Relaxed surfaces of RuMg3W4O16 (P2/c)

Miller indices refer to the conventional cell with roughly a = 9.9 Å, b = 5.7 Å, c = 10.5 Å, beta = 117.9°. A slab's termination, or an adsorbate's site, needn't be the most stable one. Unless it was free, the lattice is the bulk crystal's, which may come from another functional.

A (010) slab with O added as an adsorbate (Mg12O65Ru4W16, net moment 4 μB), relaxed in r2SCAN+U with the first 32 atoms held:
97
Lattice="9.8842 0 0 -4.9369 9.3295 0 0 0 24.7724" pbc="T T F"
O 2.803 1.059 6.073
O 7.715 1.142 6.107
O -0.303 3.523 6.107
O 4.609 3.606 6.074
O 2.846 5.848 6.137
O -0.37 8.147 6.135
O -2.067 5.78 6.226
O 4.542 8.214 6.227
Ru 6.179 6.997 6.34
Mg 1.27 2.317 6.635
Mg 6.142 2.349 6.636
Mg 1.237 6.998 6.67
W 8.597 0.069 7.222
W -1.186 4.597 7.222
W 3.728 4.697 7.171
W -1.253 9.296 7.169
O 0.273 1.041 7.689
O 5.17 1.026 7.664
O 2.241 3.639 7.663
O 7.139 3.624 7.69
O 0.338 5.651 7.727
O 5.297 5.763 7.657
O -2.823 8.231 7.657
O 2.136 8.345 7.727
O 2.766 0.953 8.823
O 4.644 3.711 8.823
O 7.722 1.037 8.893
O -0.313 3.628 8.894
O -2.129 5.68 8.934
O 2.771 5.702 8.9
O -0.299 8.293 8.9
O 4.601 8.316 8.934
W 6.208 4.701 9.297
W -3.735 9.291 9.305
W 1.219 9.315 9.349
W 1.248 4.679 9.352
Mg 3.699 2.338 10.088
Mg -1.198 6.972 10.22
Mg 3.652 6.997 10.19
Ru -1.224 2.347 10.337
O 0.457 1.199 10.368
O 5.42 1.242 10.397
O 1.987 3.442 10.421
O 6.958 3.486 10.391
O 0.497 5.82 10.491
O 5.415 5.876 10.454
O -2.941 8.1 10.458
O 1.95 8.152 10.48
O 2.964 1.177 11.711
O 4.472 8.119 11.74
O 7.893 1.175 11.784
O 4.423 3.508 11.797
O 2.923 5.874 11.848
O -0.493 8.063 11.821
O -0.49 3.477 11.891
O -2.008 5.801 11.939
Ru 6.183 6.983 11.994
Mg 1.279 2.367 12.121
Mg 6.176 2.377 12.066
Mg 1.21 6.979 12.236
W 3.744 0.043 12.864
W 3.743 9.299 12.916
W 3.694 4.676 12.954
W -1.283 4.598 13.101
O 0.341 1.012 13.285
O 5.274 1.039 13.256
O 5.287 5.712 13.295
O -2.816 8.249 13.307
O 7.069 3.597 13.448
O 2.18 8.389 13.382
O 2.188 3.653 13.457
O 0.265 5.65 13.482
O 4.697 8.223 14.342
O 2.872 0.874 14.395
O -0.221 8.316 14.496
O 7.766 1.108 14.606
O 4.557 3.723 14.58
O 2.719 5.855 14.565
O -2.182 5.626 14.675
O -0.255 3.577 14.779
W -3.69 9.244 15.029
W 6.138 0.112 15.057
W 6.083 4.717 15.187
W 1.258 4.811 15.171
Mg 3.428 2.365 15.589
Mg -1.174 7.013 15.578
Mg 3.694 7.26 15.737
Ru -0.558 1.726 15.794
O 5.163 1.218 16.024
O 1.356 1.576 16.011
O -2.76 8.137 16.035
O 5.201 5.945 16.114
O 0.362 5.917 16.216
O 1.993 8.332 16.171
O 2.243 3.869 16.282
O 6.726 3.648 16.362
O 4.611 9.318 16.461

A (010) slab with O added as an adsorbate (Mg12O65Ru4W16), relaxed in r2SCAN+U with the first 32 atoms held:
97
Lattice="9.8842 0 0 -4.9369 9.3295 0 0 0 24.7724" pbc="T T F"
O 2.803 1.059 6.073
O 7.715 1.142 6.107
O -0.303 3.523 6.107
O 4.609 3.606 6.074
O 2.846 5.848 6.137
O -0.37 8.147 6.135
O -2.067 5.78 6.226
O 4.542 8.214 6.227
Ru 6.179 6.997 6.34
Mg 1.27 2.317 6.635
Mg 6.142 2.349 6.636
Mg 1.237 6.998 6.67
W 8.597 0.069 7.222
W -1.186 4.597 7.222
W 3.728 4.697 7.171
W -1.253 9.296 7.169
O 0.273 1.041 7.689
O 5.17 1.026 7.664
O 2.241 3.639 7.663
O 7.139 3.624 7.69
O 0.338 5.651 7.727
O 5.297 5.763 7.657
O -2.823 8.231 7.657
O 2.136 8.345 7.727
O 2.766 0.953 8.823
O 4.644 3.711 8.823
O 7.722 1.037 8.893
O -0.313 3.628 8.894
O -2.129 5.68 8.934
O 2.771 5.702 8.9
O -0.299 8.293 8.9
O 4.601 8.316 8.934
W 1.248 4.683 9.348
W 6.209 4.701 9.299
W -3.735 9.294 9.301
W 1.225 9.309 9.348
Mg 3.706 2.333 10.065
Mg -1.209 6.987 10.206
Mg 3.681 7.004 10.207
Ru 8.648 2.333 10.313
O 0.47 1.193 10.405
O 5.413 1.224 10.407
O 1.997 3.438 10.406
O 6.944 3.473 10.4
O 0.505 5.834 10.492
O 5.41 5.849 10.458
O -2.934 8.147 10.459
O 1.967 8.158 10.492
O 2.984 1.166 11.789
O 7.884 1.185 11.817
O -0.471 3.477 11.822
O 4.426 3.49 11.779
O -1.999 5.851 11.876
O 2.935 5.886 11.86
O -0.464 8.1 11.861
O 4.474 8.143 11.873
Ru 6.178 6.995 11.961
Mg 1.261 2.323 12.067
Mg 6.154 2.352 12.057
Mg 1.237 6.989 12.227
W 3.754 0.026 12.926
W 3.686 4.647 12.926
W 8.685 0.044 12.979
W -1.275 4.62 12.984
O 0.357 1.01 13.345
O 7.054 3.652 13.336
O 5.267 1.043 13.354
O 2.155 3.62 13.369
O 5.238 5.705 13.363
O -2.771 8.283 13.378
O 0.282 5.612 13.467
O 2.196 8.372 13.456
O 2.833 0.975 14.539
O 4.598 3.675 14.535
O 7.781 1.135 14.632
O -0.367 3.518 14.631
O -2.193 5.689 14.59
O 2.692 5.669 14.606
O -0.199 8.315 14.595
O 4.687 8.287 14.584
W -3.607 9.216 15.018
W 6.235 0.052 15.11
W 1.212 4.592 15.108
W 6.128 4.713 15.056
Mg 3.725 2.324 15.618
Mg -1.14 6.955 15.613
Mg 3.669 7.001 15.625
O 0.467 1.087 16.06
O 5.306 1.168 16.132
O 2.124 3.459 16.131
O 6.949 3.542 16.068
O 5.244 5.815 16.141
O -2.741 8.157 16.137
Ru -1.088 2.261 16.152
O 0.363 5.71 16.194
O 2.154 8.269 16.194
O 8.482 2.528 17.741

A (010) slab with O added as an adsorbate (Mg12O65Ru4W16, net moment 2 μB), relaxed in r2SCAN+U with the first 32 atoms held:
97
Lattice="9.8842 0 0 -4.9369 9.3295 0 0 0 24.7724" pbc="T T F"
O 2.803 1.059 6.073
O 7.715 1.142 6.107
O -0.303 3.523 6.107
O 4.609 3.606 6.074
O 2.846 5.848 6.137
O -0.37 8.147 6.135
O -2.067 5.78 6.226
O 4.542 8.214 6.227
Ru 6.179 6.997 6.34
Mg 1.27 2.317 6.635
Mg 6.142 2.349 6.636
Mg 1.237 6.998 6.67
W 8.597 0.069 7.222
W -1.186 4.597 7.222
W 3.728 4.697 7.171
W -1.253 9.296 7.169
O 0.273 1.041 7.689
O 5.17 1.026 7.664
O 2.241 3.639 7.663
O 7.139 3.624 7.69
O 0.338 5.651 7.727
O 5.297 5.763 7.657
O -2.823 8.231 7.657
O 2.136 8.345 7.727
O 2.766 0.953 8.823
O 4.644 3.711 8.823
O 7.722 1.037 8.893
O -0.313 3.628 8.894
O -2.129 5.68 8.934
O 2.771 5.702 8.9
O -0.299 8.293 8.9
O 4.601 8.316 8.934
W 1.25 4.682 9.347
W 6.206 4.701 9.3
W -3.733 9.294 9.3
W 1.223 9.312 9.347
Mg 3.705 2.332 10.068
Mg -1.211 6.988 10.201
Mg 3.684 7.006 10.201
Ru 8.647 2.333 10.315
O 0.469 1.192 10.402
O 5.413 1.224 10.409
O 1.997 3.441 10.409
O 6.941 3.473 10.402
O 0.504 5.837 10.487
O 5.409 5.849 10.458
O -2.936 8.146 10.459
O 1.968 8.158 10.487
O 2.976 1.173 11.784
O 7.883 1.183 11.821
O -0.474 3.481 11.822
O 4.434 3.492 11.784
O -2.002 5.854 11.875
O 2.943 5.889 11.855
O -0.47 8.106 11.855
O 4.475 8.14 11.874
Ru 6.179 6.997 11.961
Mg 1.257 2.322 12.07
Mg 6.153 2.343 12.07
Mg 1.237 6.998 12.204
W 3.721 0.015 12.922
W 3.689 4.65 12.922
W 8.679 0.033 12.98
W -1.269 4.632 12.981
O 0.343 1.016 13.349
O 7.067 3.649 13.349
O 5.248 1.033 13.363
O 2.162 3.631 13.363
O 0.292 5.627 13.446
O 5.251 5.703 13.372
O -2.778 8.291 13.372
O 2.181 8.369 13.446
O 2.808 0.987 14.542
O 4.601 3.678 14.542
O 7.761 1.116 14.627
O -0.352 3.551 14.629
O -2.196 5.695 14.591
O 2.706 5.688 14.597
O -0.233 8.307 14.598
O 4.669 8.299 14.59
W 6.193 0.037 15.096
W 1.217 4.628 15.096
W 6.118 4.731 15.051
W -3.646 9.263 15.052
Mg 3.705 2.333 15.616
Mg -1.185 6.974 15.64
Mg 3.658 7.02 15.64
O 0.448 1.1 16.088
O 5.299 1.176 16.124
Ru 8.645 2.33 16.078
O 2.111 3.49 16.124
O 6.959 3.563 16.086
O 5.24 5.822 16.143
O -2.768 8.171 16.143
O 0.353 5.735 16.182
O 2.121 8.261 16.182
O 8.64 2.326 17.749
